Relaxed point defects in CdAlSbSe (Pmn21)

Each is one defect in a periodic cell, named by the atoms that it adds and removes. Nearby atoms may have rearranged, and its site needn't be the most stable one. Unless it was free, the lattice is the bulk crystal's, which may come from another functional.

One interstitial Sb atom (Al12Cd12Sb13Se12, charge -2, atomic moments summing to 0.5 μB), relaxed in r2SCAN:
49
Lattice="0 8.6185 -6.1774 0 8.6185 6.1774 13.0426 0 0" pbc="T T T"
Se 10.948 9.805 -4.701
Se 6.583 9.696 -4.566
Se 2.242 9.624 -4.529
Cd 10.79 7.482 -3.393
Al 2.233 11.658 -3.199
Al 6.547 11.719 -3.216
Al 10.962 11.694 -3.162
Cd 2.111 7.235 -3.15
Cd 6.299 7.403 -3.138
Sb 0.137 3.41 -1.677
Sb 4.367 3.357 -1.682
Sb 4.406 11.731 -1.674
Sb 8.726 11.886 -1.711
Sb 8.728 3.619 -1.635
Sb 0.078 11.672 -1.649
Se 4.092 7.45 -1.427
Se 0.223 7.433 -1.349
Se 7.308 7.754 -0.816
Sb 10.27 7.893 -0.823
Al 0.072 13.934 -0.269
Al 4.423 13.967 -0.24
Al 8.745 14.076 -0.228
Al 4.378 5.479 -0.079
Al 8.743 5.822 -0.089
Cd 0.133 1.226 -0.016
Cd 8.722 1.377 -0.029
Al 0.086 5.464 -0.001
Cd 4.401 1.218 0.055
Cd 4.487 9.627 0.145
Cd 12.941 9.618 0.239
Cd 8.742 9.986 0.281
Sb 2.242 13.814 1.223
Sb 10.95 13.878 1.239
Sb 6.569 13.928 1.301
Sb 10.914 5.222 1.499
Sb 2.253 5.254 1.504
Sb 6.568 5.263 1.451
Se 2.23 9.653 1.744
Se 6.564 9.798 1.914
Se 10.922 9.854 2.059
Al 2.244 11.771 2.911
Al 6.571 11.914 3.041
Al 10.939 11.979 3.114
Cd 2.248 7.397 3.225
Cd 6.581 7.389 3.198
Cd 10.927 7.384 3.2
Se 0.075 7.478 4.803
Se 4.413 7.501 4.815
Se 8.746 7.601 4.816

One interstitial Sb atom (Al12Cd12Sb13Se12, charge -4, atomic moments summing to 0.4 μB), relaxed in r2SCAN:
49
Lattice="0 8.6185 -6.1774 0 8.6185 6.1774 13.0426 0 0" pbc="T T T"
Se 2.256 9.811 -4.701
Se 6.598 9.686 -4.568
Se 10.924 9.691 -4.611
Cd 2.554 7.37 -3.578
Al 2.125 11.813 -3.303
Cd 11.355 7.434 -3.2
Al 6.569 11.687 -3.168
Cd 6.439 7.399 -3.1
Al 10.909 11.555 -3.033
Se 0.708 7.553 -1.84
Sb 4.337 11.733 -1.766
Sb 4.321 3.447 -1.718
Sb 0.036 3.589 -1.633
Sb 8.682 3.647 -1.555
Sb 0.084 11.611 -1.599
Sb 8.693 11.738 -1.559
Se 4.183 7.509 -1.494
Se 7.291 7.657 -0.706
Sb 10.657 7.63 -0.602
Al 0.013 13.92 -0.293
Al 4.44 13.922 -0.283
Al 12.8 5.903 -0.216
Al 8.749 14.026 -0.196
Cd 0.01 1.347 -0.051
Al 4.305 5.547 -0.057
Cd 4.475 1.308 -0.016
Cd 8.762 1.343 -0.031
Al 8.759 5.836 0.07
Cd 12.853 9.401 0.169
Cd 4.359 9.687 0.154
Cd 8.818 9.676 0.297
Sb 2.241 13.75 1.128
Sb 6.564 13.914 1.31
Sb 10.937 13.911 1.299
Sb 2.01 5.404 1.352
Sb 6.503 5.238 1.51
Sb 10.896 5.033 1.648
Se 2.135 9.684 1.79
Se 6.481 9.801 1.918
Se 10.825 9.828 2.206
Al 2.136 11.814 2.948
Al 6.559 11.904 3.063
Al 10.861 11.977 3.147
Cd 10.892 7.289 3.224
Cd 2.207 7.394 3.235
Cd 6.516 7.409 3.2
Se 0.038 7.514 4.85
Se 8.686 7.547 4.833
Se 4.37 7.506 4.853

One interstitial Al atom (Al13Cd12Sb12Se12, charge +3), relaxed in r2SCAN:
49
Lattice="0 8.6185 -6.1774 0 8.6185 6.1774 13.0426 0 0" pbc="T T T"
Se 6.526 9.615 -4.512
Se 10.856 9.613 -4.515
Se 2.171 9.664 -4.492
Al 2.17 11.747 -3.287
Al 6.458 11.663 -3.25
Al 10.924 11.66 -3.251
Cd 2.173 7.401 -3.018
Cd 6.494 7.36 -2.993
Cd 10.9 7.357 -2.997
Sb 8.695 3.222 -1.795
Sb 4.349 3.263 -1.703
Sb 13.041 3.265 -1.704
Sb 8.691 11.785 -1.715
Sb 0.024 11.891 -1.74
Sb 4.315 11.893 -1.741
Se 0.002 7.544 -1.399
Se 4.345 7.543 -1.399
Se 8.697 7.501 -1.424
Al 8.695 5.386 -0.26
Al 0.133 5.46 -0.237
Al 4.213 5.46 -0.237
Al 0.028 14.036 -0.183
Al 4.318 14.039 -0.185
Al 8.693 13.977 -0.047
Cd 0.015 1.201 0.114
Cd 4.326 1.196 0.115
Cd 8.689 1.299 0.144
Cd 0.07 9.818 0.069
Cd 4.271 9.818 0.066
Cd 8.696 9.596 0.223
Sb 6.516 5.266 1.349
Sb 10.873 5.264 1.35
Sb 6.472 13.926 1.349
Sb 10.914 13.922 1.347
Sb 2.174 5.354 1.434
Sb 2.174 13.937 1.359
Se 6.473 9.716 1.645
Se 2.172 9.712 1.717
Se 10.915 9.709 1.651
Al 2.175 11.807 2.935
Al 6.484 11.796 2.92
Al 10.905 11.792 2.92
Al 8.694 5.455 2.996
Cd 6.283 7.509 3.109
Cd 11.104 7.501 3.118
Cd 2.172 7.475 3.194
Se 8.694 7.339 4.603
Se 0.04 7.536 4.814
Se 4.307 7.537 4.81

Se in place of one Al atom (Al11Cd12Sb12Se13, charge +1), loosely relaxed in r2SCAN:
48
Lattice="0 8.6185 -6.1774 0 8.6185 6.1774 13.0426 0 0" pbc="T T T"
Se 6.522 9.698 -4.48
Se 2.148 9.751 -4.441
Se 10.893 9.752 -4.44
Al 6.521 11.819 -3.309
Al 2.204 11.855 -3.222
Al 10.839 11.856 -3.22
Cd 6.522 7.427 -2.98
Cd 2.13 7.456 -3.024
Cd 10.913 7.456 -3.024
Sb -0.001 3.343 -1.717
Sb 4.352 3.281 -1.708
Sb 8.692 3.282 -1.71
Sb 0.001 11.688 -1.658
Sb 4.385 11.899 -1.739
Sb 8.657 11.899 -1.738
Se 0 7.535 -1.396
Se 4.315 7.52 -1.435
Se 8.728 7.519 -1.436
Al 4.331 5.45 -0.16
Al 8.71 5.449 -0.16
Al 4.382 14.064 -0.224
Al 8.661 14.065 -0.225
Al 0.001 5.464 -0.143
Se 0.003 13.9 -0.091
Cd 4.4 9.799 0.047
Cd 8.642 9.799 0.047
Cd 4.336 1.199 0.125
Cd 8.707 1.2 0.124
Cd 13.04 1.305 0.122
Cd 0 9.668 0.25
Sb 6.521 5.369 1.341
Sb 2.169 5.369 1.383
Sb 10.874 5.368 1.381
Sb 2.25 13.849 1.449
Sb 10.794 13.851 1.446
Sb 6.522 13.951 1.393
Se 2.25 9.677 1.66
Se 6.521 9.681 1.698
Se 10.792 9.677 1.658
Al 6.521 11.771 2.931
Al 2.172 11.675 2.992
Al 10.87 11.676 2.988
Cd 2.146 7.446 3.206
Cd 6.519 7.411 3.199
Cd 10.892 7.444 3.204
Se 13.039 7.916 4.607
Se 4.339 7.553 4.791
Se 8.7 7.554 4.79

Sb in place of one Cd atom (Al12Cd11Sb13Se12, charge +3), relaxed in r2SCAN:
48
Lattice="0 8.6185 -6.1774 0 8.6185 6.1774 13.0426 0 0" pbc="T T T"
Se 2.097 9.725 -4.523
Se 10.939 9.727 -4.522
Se 6.519 9.662 -4.449
Al 6.518 11.795 -3.295
Al 2.154 11.881 -3.235
Al 10.882 11.883 -3.232
Cd 6.518 7.363 -3.009
Cd 2.174 7.348 -2.913
Cd 10.862 7.355 -2.919
Sb 13.041 3.451 -1.845
Sb 4.383 3.296 -1.68
Sb 8.656 3.297 -1.68
Sb 4.359 11.837 -1.745
Sb 8.678 11.839 -1.745
Sb 13.041 11.968 -1.709
Se 4.358 7.559 -1.414
Se 8.679 7.561 -1.415
Se 13.039 7.595 -1.385
Al 4.373 5.486 -0.167
Al 8.664 5.487 -0.17
Al 4.362 13.989 -0.174
Al 8.677 13.992 -0.174
Al 13.039 5.566 -0.067
Al 13.041 14.036 -0.03
Cd 4.448 1.171 0.051
Cd 8.592 1.174 0.053
Sb 13.04 1.198 0.066
Cd 4.384 9.793 0.115
Cd 8.654 9.795 0.114
Cd 0 9.872 0.117
Sb 2.195 5.373 1.359
Sb 6.52 5.358 1.373
Sb 10.839 5.373 1.359
Sb 2.194 13.932 1.422
Sb 6.519 13.899 1.361
Sb 10.845 13.936 1.422
Se 2.177 9.675 1.685
Se 6.519 9.662 1.729
Se 10.862 9.68 1.683
Al 2.291 11.719 2.924
Al 10.748 11.722 2.924
Al 6.519 11.76 2.924
Cd 2.281 7.44 3.18
Cd 6.518 7.401 3.219
Cd 10.748 7.446 3.172
Se 4.346 7.497 4.837
Se 8.689 7.5 4.838
Se 13.038 7.581 4.826

Cd in place of one Se atom (Al12Cd13Sb12Se11, charge -2), relaxed in r2SCAN:
48
Lattice="0 8.6185 -6.1774 0 8.6185 6.1774 13.0426 0 0" pbc="T T T"
Se 6.642 9.733 -4.452
Se 10.986 9.748 -4.538
Se 2.402 9.753 -4.369
Al 10.861 11.779 -3.262
Al 6.517 11.817 -3.214
Al 2.194 11.866 -3.232
Cd 10.895 7.459 -3.089
Cd 2.139 7.385 -3.019
Cd 6.504 7.453 -2.956
Sb 8.703 3.288 -1.792
Sb 4.308 3.301 -1.674
Sb 0.014 3.378 -1.701
Sb 0.003 11.669 -1.737
Sb 4.347 11.941 -1.661
Sb 8.7 11.958 -1.711
Se 4.309 7.537 -1.364
Se 8.725 7.549 -1.403
Se 13.027 7.557 -1.397
Al 0.222 13.946 -0.458
Al 8.667 5.418 -0.213
Cd 0.516 1.136 -0.095
Al 0.025 5.487 -0.138
Al 4.233 5.46 -0.078
Al 4.409 14.092 -0.081
Al 8.726 14.125 -0.145
Cd 4.487 1.191 0.111
Cd 8.849 1.205 0.051
Cd 4.153 9.83 0.147
Cd 8.675 9.86 0.09
Cd 0.038 9.738 0.227
Sb 11.041 14.007 1.218
Sb 6.489 5.321 1.333
Sb 10.819 5.298 1.301
Sb 2.196 13.879 1.378
Sb 6.576 13.96 1.434
Sb 2.104 5.527 1.544
Se 6.443 9.722 1.655
Se 10.815 9.727 1.704
Se 2.128 9.563 1.887
Al 2.156 11.743 2.94
Al 10.918 11.855 2.888
Al 6.475 11.783 2.954
Cd 6.303 7.419 3.114
Cd 10.528 7.312 3.153
Cd 1.69 7.091 4.115
Se 4.288 7.536 4.841
Se 8.359 7.561 4.79
Cd 12.187 7.72 5.142

Cd in place of one Se atom (Al12Cd13Sb12Se11, charge -4), loosely relaxed in r2SCAN:
48
Lattice="0 8.6185 -6.1774 0 8.6185 6.1774 13.0426 0 0" pbc="T T T"
Cd 13.035 8.714 -5.504
Se 6.522 9.723 -4.452
Se 2.293 9.683 -4.297
Se 10.745 9.685 -4.294
Al 2.105 11.827 -3.217
Al 6.522 11.816 -3.213
Al 10.938 11.832 -3.215
Cd 2.204 7.251 -2.98
Cd 10.842 7.252 -2.979
Cd 6.523 7.418 -2.986
Sb 4.304 3.241 -1.762
Sb 8.74 3.242 -1.761
Sb 0 3.146 -1.669
Sb 4.334 11.994 -1.722
Sb 8.708 11.995 -1.721
Sb 0.002 12.11 -1.621
Se 4.375 7.508 -1.356
Se 8.67 7.51 -1.356
Se 0.002 7.565 -1.396
Al 0.003 14.961 -0.755
Al 0.002 5.407 -0.258
Al 4.335 5.379 -0.17
Al 8.709 5.381 -0.171
Cd 13.041 9.896 0.03
Al 4.304 14.088 -0.048
Al 8.738 14.088 -0.044
Cd 4.29 1.179 0.102
Cd 8.751 1.179 0.101
Cd 4.274 9.887 0.062
Cd 8.768 9.888 0.066
Sb 2.168 5.324 1.325
Sb 6.523 5.31 1.347
Sb 10.878 5.325 1.322
Sb 1.991 13.929 1.257
Sb 11.053 13.931 1.257
Sb 6.52 13.916 1.423
Se 2.2 9.65 1.662
Se 10.844 9.649 1.663
Se 6.521 9.68 1.653
Al 2.103 11.784 2.84
Al 10.941 11.786 2.84
Al 6.522 11.732 2.957
Cd 6.517 7.4 3.189
Cd 1.949 7.039 3.56
Cd 11.087 7.017 3.575
Cd 13.029 8.889 4.1
Se 4.396 7.516 4.811
Se 8.638 7.514 4.814

Cd in place of one Se atom (Al12Cd13Sb12Se11, charge -3, atomic moments summing to 0.4 μB), relaxed in r2SCAN:
48
Lattice="0 8.6185 -6.1774 0 8.6185 6.1774 13.0426 0 0" pbc="T T T"
Cd 0.003 8.601 -5.257
Se 6.522 9.73 -4.495
Se 2.329 9.7 -4.272
Se 10.715 9.697 -4.273
Al 2.137 11.846 -3.204
Al 6.521 11.805 -3.229
Al 10.906 11.842 -3.203
Cd 2.231 7.269 -2.961
Cd 10.811 7.268 -2.959
Cd 6.521 7.449 -3.001
Sb -0.001 3.105 -1.767
Sb 4.292 3.259 -1.796
Sb 8.75 3.258 -1.796
Sb 4.352 11.99 -1.708
Sb 8.69 11.99 -1.709
Sb 0 12.131 -1.648
Se 0 7.473 -1.396
Se 4.384 7.515 -1.354
Se 8.658 7.515 -1.353
Al 0 14.878 -0.613
Al 0.001 5.314 -0.21
Al 4.339 5.382 -0.183
Al 8.703 5.381 -0.183
Al 4.339 14.117 -0.09
Al 8.702 14.116 -0.089
Cd 0.001 9.886 0.002
Cd 4.289 1.19 0.068
Cd 8.755 1.189 0.068
Cd 4.284 9.877 0.071
Cd 8.76 9.877 0.071
Sb 2.034 13.969 1.237
Sb 11.009 13.971 1.236
Sb 2.178 5.327 1.333
Sb 6.521 5.299 1.336
Sb 10.865 5.321 1.331
Sb 6.52 13.944 1.417
Se 2.169 9.63 1.643
Se 10.875 9.631 1.642
Se 6.521 9.693 1.639
Al 2.112 11.776 2.776
Al 10.93 11.777 2.775
Al 6.521 11.75 2.935
Cd 6.52 7.401 3.158
Cd 1.926 7.095 3.545
Cd 11.109 7.081 3.547
Cd 13.031 8.857 4.388
Se 4.402 7.531 4.769
Se 8.637 7.53 4.77

Cd in place of one Sb atom (Al12Cd13Sb11Se12, charge +3), relaxed in r2SCAN:
48
Lattice="0 8.6185 -6.1774 0 8.6185 6.1774 13.0426 0 0" pbc="T T T"
Se 2.146 9.698 -4.461
Se 10.897 9.7 -4.46
Se 6.521 9.684 -4.445
Al 2.552 11.804 -3.477
Al 10.496 11.807 -3.474
Al 6.522 11.779 -3.252
Cd 2.239 7.38 -3.008
Cd 6.52 7.405 -2.983
Cd 10.802 7.383 -3.007
Cd -0.001 13.073 -2.606
Sb 0 3.287 -1.769
Sb 4.34 3.269 -1.716
Sb 8.699 3.268 -1.716
Sb 4.398 11.917 -1.661
Sb 8.646 11.918 -1.661
Se 0 7.539 -1.468
Se 4.344 7.522 -1.388
Se 8.696 7.522 -1.388
Al 4.411 5.425 -0.183
Al 8.63 5.426 -0.184
Al 13.041 5.434 -0.246
Al 4.395 14.107 -0.16
Al 8.647 14.107 -0.16
Al 13.041 14.261 -0.035
Cd 4.386 1.206 0.113
Cd 8.658 1.207 0.114
Cd 0 1.299 0.11
Cd 4.406 9.769 0.068
Cd 8.634 9.77 0.068
Cd -0.001 9.206 0.544
Sb 10.891 5.436 1.35
Sb 2.21 13.928 1.322
Sb 10.83 13.929 1.324
Sb 6.521 5.329 1.405
Sb 2.149 5.434 1.351
Sb 6.521 13.948 1.394
Se 2.253 9.711 1.705
Se 6.52 9.708 1.701
Se 10.788 9.712 1.705
Al 2.186 11.815 2.933
Al 6.52 11.794 2.941
Al 10.856 11.816 2.934
Cd 6.522 7.449 3.164
Cd 2.258 7.48 3.268
Cd 10.785 7.482 3.267
Se -0.001 7.625 4.777
Se 4.394 7.569 4.808
Se 8.648 7.57 4.809

Cd in place of one Sb atom (Al12Cd13Sb11Se12, charge +5), relaxed in r2SCAN:
48
Lattice="0 8.6185 -6.1774 0 8.6185 6.1774 13.0426 0 0" pbc="T T T"
Se 2.149 9.596 -4.458
Se 10.894 9.598 -4.458
Se 6.521 9.664 -4.451
Al 2.704 11.692 -3.577
Al 10.339 11.694 -3.577
Al 6.522 11.714 -3.213
Cd 6.521 7.39 -3.039
Cd 2.272 7.318 -2.922
Cd 10.771 7.32 -2.922
Sb -0.001 3.24 -1.792
Sb 4.353 3.241 -1.688
Sb 8.688 3.241 -1.689
Sb 4.381 11.875 -1.637
Sb 8.663 11.877 -1.636
Se 0 7.511 -1.449
Se 4.401 7.517 -1.373
Se 8.641 7.518 -1.374
Al -0.001 5.382 -0.286
Al 4.565 5.425 -0.237
Al 8.474 5.426 -0.239
Al 4.416 14.089 -0.177
Al 8.627 14.091 -0.177
Cd 4.382 1.181 0.135
Cd 8.661 1.182 0.135
Cd 4.425 9.739 0.096
Cd 8.616 9.741 0.096
Cd 0 1.39 0.188
Al 0 14.541 0.35
Cd 0 9.216 0.521
Sb 2.214 5.339 1.313
Sb 10.826 5.34 1.311
Sb 2.278 13.901 1.371
Sb 6.521 13.904 1.391
Sb 10.764 13.902 1.372
Sb 6.52 5.311 1.505
Se 2.251 9.705 1.689
Se 6.521 9.694 1.713
Se 10.791 9.706 1.688
Al 6.52 11.768 2.949
Cd 13.04 5.524 3.023
Al 2.205 11.783 2.961
Al 10.837 11.784 2.961
Cd 2.413 7.519 3.212
Cd 6.521 7.485 3.181
Cd 10.627 7.52 3.209
Se -0.001 7.573 4.779
Se 4.425 7.562 4.834
Se 8.616 7.563 4.834

Cd in place of one Sb atom (Al12Cd13Sb11Se12, charge +2, atomic moments summing to 0.4 μB), relaxed in r2SCAN:
48
Lattice="0 8.6185 -6.1774 0 8.6185 6.1774 13.0426 0 0" pbc="T T T"
Se 2.16 9.745 -4.467
Se 6.519 9.709 -4.493
Se 10.878 9.741 -4.471
Al 6.519 11.81 -3.306
Al 10.661 11.843 -3.306
Al 2.376 11.85 -3.304
Cd 2.246 7.446 -3.033
Cd 6.522 7.447 -3.009
Cd 10.798 7.442 -3.037
Cd 13.038 12.341 -2.093
Sb 0.001 3.297 -1.761
Sb 4.349 3.295 -1.74
Sb 8.693 3.295 -1.741
Sb 4.427 11.931 -1.711
Sb 8.612 11.928 -1.71
Se -0.001 7.524 -1.489
Se 8.689 7.549 -1.416
Se 4.356 7.55 -1.415
Al -0.001 5.437 -0.2
Al 4.37 5.456 -0.194
Al 8.672 5.454 -0.194
Al 4.415 14.107 -0.207
Al 8.628 14.106 -0.207
Cd 4.413 9.813 0.044
Cd 8.628 9.811 0.044
Cd 4.356 1.239 0.101
Cd 8.681 1.237 0.098
Cd -0.001 1.281 0.11
Al 0.002 14.431 0.112
Cd -0.001 9.213 0.504
Sb 2.173 5.39 1.331
Sb 6.521 5.354 1.344
Sb 10.87 5.386 1.332
Sb 2.248 13.935 1.327
Sb 10.797 13.931 1.324
Sb 6.522 13.977 1.378
Se 2.249 9.716 1.688
Se 6.521 9.711 1.69
Se 10.793 9.714 1.689
Al 2.179 11.809 2.934
Al 6.521 11.805 2.911
Al 10.865 11.807 2.934
Cd 6.521 7.433 3.149
Cd 2.257 7.42 3.207
Cd 10.785 7.417 3.207
Se 0 7.608 4.741
Se 4.382 7.585 4.787
Se 8.66 7.583 4.786

Cd in place of one Sb atom (Al12Cd13Sb11Se12, charge +4, atomic moments summing to 0.4 μB), relaxed in r2SCAN:
48
Lattice="0 8.6185 -6.1774 0 8.6185 6.1774 13.0426 0 0" pbc="T T T"
Se 2.145 9.663 -4.465
Se 10.897 9.663 -4.464
Se 6.521 9.664 -4.448
Al 2.618 11.761 -3.517
Al 10.425 11.761 -3.517
Al 6.521 11.74 -3.242
Cd 2.245 7.357 -2.992
Cd 6.521 7.395 -2.987
Cd 10.796 7.357 -2.992
Sb -0.001 3.282 -1.777
Sb 4.344 3.257 -1.706
Sb 8.698 3.257 -1.705
Sb 4.393 11.894 -1.647
Sb 8.649 11.894 -1.647
Se -0.001 7.534 -1.467
Se 4.353 7.502 -1.371
Se 8.689 7.503 -1.371
Al -0.001 5.425 -0.262
Al 4.475 5.411 -0.191
Al 8.566 5.412 -0.191
Al 4.406 14.103 -0.172
Al 8.635 14.103 -0.171
Cd 4.385 1.191 0.12
Cd 8.657 1.191 0.12
Cd 0 1.32 0.121
Cd 4.415 9.745 0.084
Cd 8.627 9.745 0.084
Al 0 14.367 0.073
Cd -0.001 9.217 0.525
Sb 2.237 13.912 1.326
Sb 10.805 13.913 1.327
Sb 2.15 5.412 1.366
Sb 10.891 5.411 1.365
Sb 6.521 13.94 1.393
Sb 6.52 5.326 1.467
Se 2.249 9.715 1.694
Se 6.521 9.707 1.707
Se 10.792 9.715 1.694
Al 2.189 11.807 2.939
Al 6.521 11.794 2.94
Al 10.852 11.807 2.94
Cd 6.521 7.478 3.181
Cd 2.295 7.517 3.255
Cd 10.746 7.517 3.254
Cd -0.001 4.84 3.388
Se -0.001 7.631 4.756
Se 4.399 7.567 4.813
Se 8.643 7.567 4.813

Cd in place of one Sb atom (Al12Cd13Sb11Se12, charge -2, atomic moments summing to 0.4 μB), relaxed in r2SCAN:
48
Lattice="0 8.6185 -6.1774 0 8.6185 6.1774 13.0426 0 0" pbc="T T T"
Se 10.83 9.648 -4.581
Se 2.213 9.655 -4.577
Se 6.522 9.73 -4.476
Al 2.056 11.746 -3.282
Al 10.99 11.733 -3.279
Al 6.522 11.819 -3.18
Cd 6.524 7.423 -3.05
Cd 2.129 7.477 -2.946
Cd 10.915 7.472 -2.948
Cd 0.002 11.906 -1.842
Sb 4.287 11.901 -1.79
Sb 8.757 11.899 -1.791
Sb 0.001 3.296 -1.711
Sb 4.379 3.302 -1.692
Sb 8.664 3.303 -1.692
Se 4.382 7.581 -1.411
Se 8.665 7.579 -1.409
Se 0 7.697 -1.314
Al 0 5.523 -0.198
Al 4.354 5.497 -0.171
Al 8.692 5.496 -0.168
Al 4.315 14.011 -0.17
Al 8.731 14.01 -0.171
Al 0.006 13.783 -0.058
Cd 0.001 1.122 0.032
Cd 4.38 1.162 0.064
Cd 8.663 1.162 0.061
Cd 4.318 9.877 0.09
Cd 8.723 9.876 0.089
Cd 13.035 10.228 0.268
Sb 2.186 5.317 1.315
Sb 10.86 5.31 1.319
Sb 6.523 13.934 1.325
Sb 6.522 5.326 1.356
Sb 10.851 13.965 1.448
Sb 2.198 13.968 1.452
Se 6.521 9.715 1.689
Se 2.224 9.67 1.793
Se 10.813 9.667 1.798
Al 6.522 11.806 2.924
Al 2.206 11.786 2.974
Al 10.837 11.786 2.974
Cd 2.121 7.326 3.211
Cd 10.924 7.322 3.213
Cd 6.522 7.404 3.158
Se 4.353 7.488 4.769
Se 8.691 7.487 4.768
Se 0.002 7.375 4.868

Cd in place of one Al atom (Al11Cd13Sb12Se12, charge -1), relaxed in r2SCAN:
48
Lattice="0 8.6185 -6.1774 0 8.6185 6.1774 13.0426 0 0" pbc="T T T"
Se 2.198 9.661 -4.51
Se 10.847 9.661 -4.51
Se 6.522 9.684 -4.445
Al 2.165 11.751 -3.279
Al 10.878 11.752 -3.28
Al 6.522 11.793 -3.228
Cd 2.2 7.411 -2.958
Cd 6.522 7.39 -2.975
Cd 10.844 7.411 -2.958
Sb 0 11.806 -1.8
Sb 0 3.311 -1.728
Sb 4.36 3.263 -1.687
Sb 8.682 3.263 -1.687
Sb 4.333 11.909 -1.73
Sb 8.711 11.909 -1.729
Se 0 7.537 -1.381
Se 4.372 7.543 -1.348
Se 8.672 7.543 -1.348
Al 0.001 5.446 -0.162
Cd 0 14.038 -0.173
Al 4.345 5.434 -0.142
Al 8.698 5.434 -0.142
Al 4.344 14.053 -0.134
Al 8.698 14.054 -0.133
Cd 0.002 1.231 0.085
Cd 4.372 1.157 0.096
Cd 8.672 1.159 0.099
Cd 4.359 9.845 0.103
Cd 8.682 9.846 0.103
Cd 13.04 9.826 0.092
Sb 2.172 5.332 1.375
Sb 6.521 5.325 1.377
Sb 10.871 5.333 1.375
Sb 6.521 13.948 1.366
Sb 2.247 13.963 1.426
Sb 10.795 13.962 1.426
Se 2.19 9.732 1.686
Se 6.521 9.706 1.722
Se 10.851 9.732 1.686
Al 2.2 11.815 2.946
Al 6.521 11.807 2.949
Al 10.843 11.815 2.947
Cd 2.146 7.446 3.17
Cd 6.518 7.405 3.193
Cd 10.889 7.447 3.171
Se 13.04 7.715 4.678
Se 4.344 7.514 4.775
Se 8.694 7.515 4.775

Al in place of one Se atom (Al13Cd12Sb12Se11, charge +3), loosely relaxed in r2SCAN:
48
Lattice="0 8.6185 -6.1774 0 8.6185 6.1774 13.0426 0 0" pbc="T T T"
Se 10.81 9.608 -4.499
Se 2.16 9.691 -4.473
Se 6.446 9.687 -4.442
Al 6.496 11.797 -3.256
Al 2.211 11.789 -3.239
Al 10.85 11.772 -3.228
Cd 6.513 7.41 -2.966
Cd 10.875 7.393 -2.866
Cd 2.206 7.453 -2.941
Sb 0.054 3.307 -1.762
Sb 0.003 11.865 -1.76
Sb 4.379 3.312 -1.727
Sb 8.647 3.314 -1.722
Sb 8.673 11.847 -1.743
Sb 4.359 11.91 -1.717
Se 0.024 7.547 -1.381
Se 8.687 7.539 -1.379
Se 4.363 7.559 -1.373
Al 0.045 5.46 -0.177
Al 4.386 5.465 -0.167
Al 8.691 5.46 -0.157
Al 8.626 13.961 -0.161
Al 4.356 14.069 -0.203
Al 11.3 16.187 -0.24
Al 13.021 13.776 0.023
Cd 4.316 1.276 0.111
Cd 0.048 9.803 0.101
Cd 4.4 9.834 0.084
Cd 8.68 9.801 0.099
Cd 8.537 1.345 0.168
Cd 0.036 1.36 0.16
Sb 10.907 5.234 1.306
Sb 2.196 5.293 1.344
Sb 6.551 5.339 1.383
Sb 2.207 14.043 1.367
Sb 6.487 13.97 1.376
Sb 10.779 13.9 1.452
Se 6.55 9.692 1.708
Se 10.893 9.728 1.669
Se 2.211 9.752 1.673
Cd 10.702 7.411 2.914
Cd 2.677 7.455 2.908
Al 2.238 11.832 2.908
Al 6.507 11.794 2.895
Al 10.859 11.689 3.062
Cd 6.528 7.436 3.162
Se 4.44 7.592 4.839
Se 8.857 7.545 4.925

Al in place of one Se atom (Al13Cd12Sb12Se11, charge +5), relaxed in r2SCAN:
48
Lattice="0 8.6185 -6.1774 0 8.6185 6.1774 13.0426 0 0" pbc="T T T"
Se 2.181 9.693 -4.438
Se 6.518 9.736 -4.447
Se 10.858 9.689 -4.44
Al 6.52 11.827 -3.283
Al 2.299 11.704 -3.146
Al 10.737 11.697 -3.144
Cd 2.204 7.454 -2.917
Cd 6.513 7.516 -2.946
Cd 10.827 7.45 -2.919
Sb 0.002 3.286 -1.766
Sb 4.431 11.979 -1.678
Sb 8.608 11.974 -1.672
Sb 4.386 3.331 -1.631
Sb 8.657 3.328 -1.63
Sb 13.041 11.788 -1.635
Se 13.036 7.598 -1.391
Se 4.342 7.648 -1.341
Se 8.689 7.648 -1.345
Al 13.04 5.476 -0.289
Al 8.451 5.556 -0.25
Al 4.568 5.555 -0.243
Al 4.419 14.125 -0.155
Al 8.628 14.122 -0.152
Cd 4.455 9.913 0.116
Cd 8.594 9.906 0.123
Cd 4.366 1.291 0.19
Cd 8.669 1.287 0.191
Al 0 13.641 0.318
Cd -0.001 1.612 0.372
Cd 0.002 9.521 0.394
Sb 2.204 5.295 1.339
Sb 10.819 5.279 1.323
Sb 2.296 14.031 1.426
Sb 10.746 14.022 1.431
Sb 6.522 14.055 1.435
Sb 6.514 5.482 1.524
Se 2.249 9.819 1.692
Se 10.799 9.808 1.7
Se 6.522 9.783 1.782
Al 13.025 5.12 2.765
Cd 2.699 7.543 2.928
Cd 10.389 7.526 2.941
Al 2.251 11.878 3.006
Al 6.521 11.892 2.952
Al 10.795 11.87 3.011
Cd 6.538 7.593 3.314
Se 4.37 7.637 4.886
Se 8.701 7.632 4.886

Al in place of one Se atom (Al13Cd12Sb12Se11, charge -1), relaxed in r2SCAN:
48
Lattice="0 8.6185 -6.1774 0 8.6185 6.1774 13.0426 0 0" pbc="T T T"
Se 2.27 9.703 -4.458
Se 6.596 9.746 -4.48
Se 10.836 9.831 -4.455
Al 2.193 11.779 -3.253
Al 6.505 11.822 -3.221
Al 10.823 11.886 -3.222
Cd 2.141 7.401 -3.023
Cd 6.496 7.483 -2.962
Cd 10.885 7.516 -3.049
Sb 8.746 3.358 -1.835
Sb 0.014 3.314 -1.687
Sb 4.346 3.281 -1.667
Sb 0.006 11.685 -1.744
Sb 4.334 11.891 -1.666
Sb 8.669 11.99 -1.683
Se 4.302 7.538 -1.369
Se 13.034 7.532 -1.395
Se 8.709 7.579 -1.408
Al 0.369 13.872 -0.364
Al 8.668 5.458 -0.207
Al 8.716 14.183 -0.171
Al 4.277 5.458 -0.1
Al 13.013 5.455 -0.145
Al 4.428 14.058 -0.106
Cd 8.768 1.266 0.019
Cd 0.094 1.119 0.086
Cd 4.416 1.161 0.106
Cd 8.668 9.872 0.095
Cd 0.052 9.728 0.218
Cd 4.174 9.798 0.177
Sb 11.076 14.158 1.153
Sb 10.804 5.384 1.334
Sb 6.495 5.342 1.35
Sb 2.282 13.836 1.449
Sb 6.586 13.997 1.421
Sb 2.104 5.396 1.461
Se 6.454 9.732 1.674
Se 10.833 9.766 1.687
Se 2.117 9.502 1.909
Al 10.972 11.898 2.838
Al 6.499 11.81 2.939
Al 2.18 11.672 2.985
Cd 6.332 7.437 3.146
Cd 10.758 7.402 3.24
Cd 1.725 6.92 3.856
Se 8.449 7.611 4.747
Se 4.234 7.498 4.818
Al 12.385 7.559 5.198
